Relaxed crystal structures

(NH4)2MnCl6 (I4/m), relaxed in r2SCAN+rVV10:
{"group": "I4/m", "cell": {"a": 6.911, "c": 9.448}, "sites": [["N", "4d", 0, 0.5, 0.25], ["H", "16i", 0.0926, 0.422, 0.187], ["Mn", "2a", 0, 0, 0], ["Cl", "4e", 0, 0, 0.2393], ["Cl", "8h", 0.231, 0.2366, 0]]}

Mn(NH3)2I2 (Pbam), relaxed in r2SCAN+rVV10:
{"group": "Pbam", "cell": {"a": 6.143, "b": 12.517, "c": 4.285}, "sites": [["Mn", "2a", 0, 0, 0], ["I", "4h", 0.2264, 0.1218, 0.5], ["N", "4g", 0.7468, 0.1188, 0], ["H", "4g", 0.8063, 0.1948, 0], ["H", "8i", 0.6465, 0.1134, 0.1892]]}

Mn2OsO3(OH)3 (P63cm), relaxed in r2SCAN+rVV10:
{"group": "P6_3cm", "cell": {"a": 5.452, "c": 9.231}, "sites": [["Os", "2a", 0, 0, 0], ["Mn", "4b", "1/3", "2/3", -0.0059], ["O", "6c", 0.3221, 0, 0.1174], ["O", "6c", 0.6913, 0, 0.8977], ["H", "6c", 0.3096, 0, 0.2261]]}

BaMnBiH (R-3m), relaxed in r2SCAN+rVV10:
{"group": "R-3m", "cell": {"a": 4.646, "c": 35.591}, "sites": [["Ba", "6c", 0, 0, 0.3836], ["Mn", "6c", 0, 0, 0.1919], ["Bi", "6c", 0, 0, 0.1138], ["H", "6c", 0, 0, 0.3079]]}

MnI2·4H2O (P4/m), relaxed in r2SCAN+rVV10:
{"group": "P4/m", "cell": {"a": 6.202, "c": 5.572}, "sites": [["Mn", "1a", 0, 0, 0], ["I", "1b", 0, 0, 0.5], ["I", "1d", 0.5, 0.5, 0.5], ["O", "4j", 0.2906, 0.1942, 0], ["H", "8l", 0.3778, 0.2244, 0.141]]}

Rb2MnOsH6 (P-3m1), relaxed in r2SCAN+rVV10:
{"group": "P-3m1", "cell": {"a": 6.042, "c": 5.007}, "sites": [["Os", "1a", 0, 0, 0], ["Mn", "1b", 0, 0, 0.5], ["Rb", "2d", "1/3", "2/3", 0.7767], ["H", "6i", 0.1359, 0.8641, 0.1994]]}

Rb3Mn2OsH9 (R-3m), relaxed in r2SCAN+rVV10:
{"group": "R-3m", "cell": {"a": 5.954, "c": 20.935}, "sites": [["Rb", "3a", 0, 0, 0], ["Rb", "6c", 0, 0, 0.213], ["Os", "3b", 0, 0, 0.5], ["Mn", "6c", 0, 0, 0.3783], ["H", "9e", 0.5, 0, 0], ["H", "18h", 0.1969, 0.8031, 0.1183]]}

Rb3Mn2OsH9 (R-3m), relaxed in HSE06+D3:
{"group": "R-3m", "cell": {"a": 5.902, "c": 20.945}, "sites": [["Rb", "3a", 0, 0, 0], ["Rb", "6c", 0, 0, 0.2124], ["Os", "3b", 0, 0, 0.5], ["Mn", "6c", 0, 0, 0.3783], ["H", "9e", 0.5, 0, 0], ["H", "18h", 0.1959, 0.8041, 0.1184]]}

Rb3MnH5 (I4/mcm), relaxed in r2SCAN+rVV10:
{"group": "I4/mcm", "cell": {"a": 7.815, "c": 11.95}, "sites": [["Rb", "4a", 0, 0, 0.25], ["Rb", "8h", 0.6805, 0.1805, 0], ["Mn", "4b", 0, 0.5, 0.25], ["H", "4c", 0, 0, 0], ["H", "16l", 0.1266, 0.6266, 0.1604]]}

K3Mn2OsH9 (R-3m), relaxed in r2SCAN+rVV10:
{"group": "R-3m", "cell": {"a": 5.739, "c": 20.816}, "sites": [["K", "3a", 0, 0, 0], ["K", "6c", 0, 0, 0.2126], ["Os", "3b", 0, 0, 0.5], ["Mn", "6c", 0, 0, 0.3782], ["H", "9e", 0.5, 0, 0], ["H", "18h", 0.1911, 0.8089, 0.1185]]}

Na3Mn2OsH9 (R32), relaxed in r2SCAN+rVV10:
{"group": "R32", "cell": {"a": 5.297, "c": 20.658}, "sites": [["Na", "3a", 0, 0, 0], ["Na", "6c", 0, 0, 0.2029], ["Os", "3b", 0, 0, 0.5], ["Mn", "6c", 0, 0, 0.3771], ["H", "9d", 0.5823, 0, 0], ["H", "18f", 0.1817, 0.8218, 0.1186]]}

NH4MnF3 (P-4m2), relaxed in r2SCAN+rVV10:
{"group": "P-4m2", "cell": {"a": 4.251, "c": 4.108}, "sites": [["Mn", "1a", 0, 0, 0], ["N", "1c", 0.5, 0.5, 0.5], ["F", "1d", 0, 0, 0.5], ["F", "2g", 0, 0.5, 0.9618], ["H", "4k", 0.6968, 0.5, 0.6454]]}

K3Mn2OsH9 (P63/mmc), relaxed in r2SCAN+rVV10:
{"group": "P6_3/mmc", "cell": {"a": 5.508, "c": 13.288}, "sites": [["K", "2b", 0, 0, 0.25], ["K", "4f", "1/3", "2/3", 0.0962], ["Os", "2a", 0, 0, 0], ["Mn", "4f", "1/3", "2/3", 0.8514], ["H", "6h", 0.5254, 0.0508, 0.25], ["H", "12k", 0.846, 0.692, 0.074]]}

K3Mn2OsH9 (P63/mmc), relaxed in r2SCAN+rVV10:
{"group": "P6_3/mmc", "cell": {"a": 5.78, "c": 15.046}, "sites": [["Os", "2a", 0, 0, 0], ["Mn", "4e", 0, 0, 0.1655], ["K", "2c", "1/3", "2/3", 0.25], ["K", "4f", "1/3", "2/3", 0.5719], ["H", "12k", 0.1422, 0.2844, 0.066], ["H", "6h", 0.8569, 0.7138, 0.25]]}
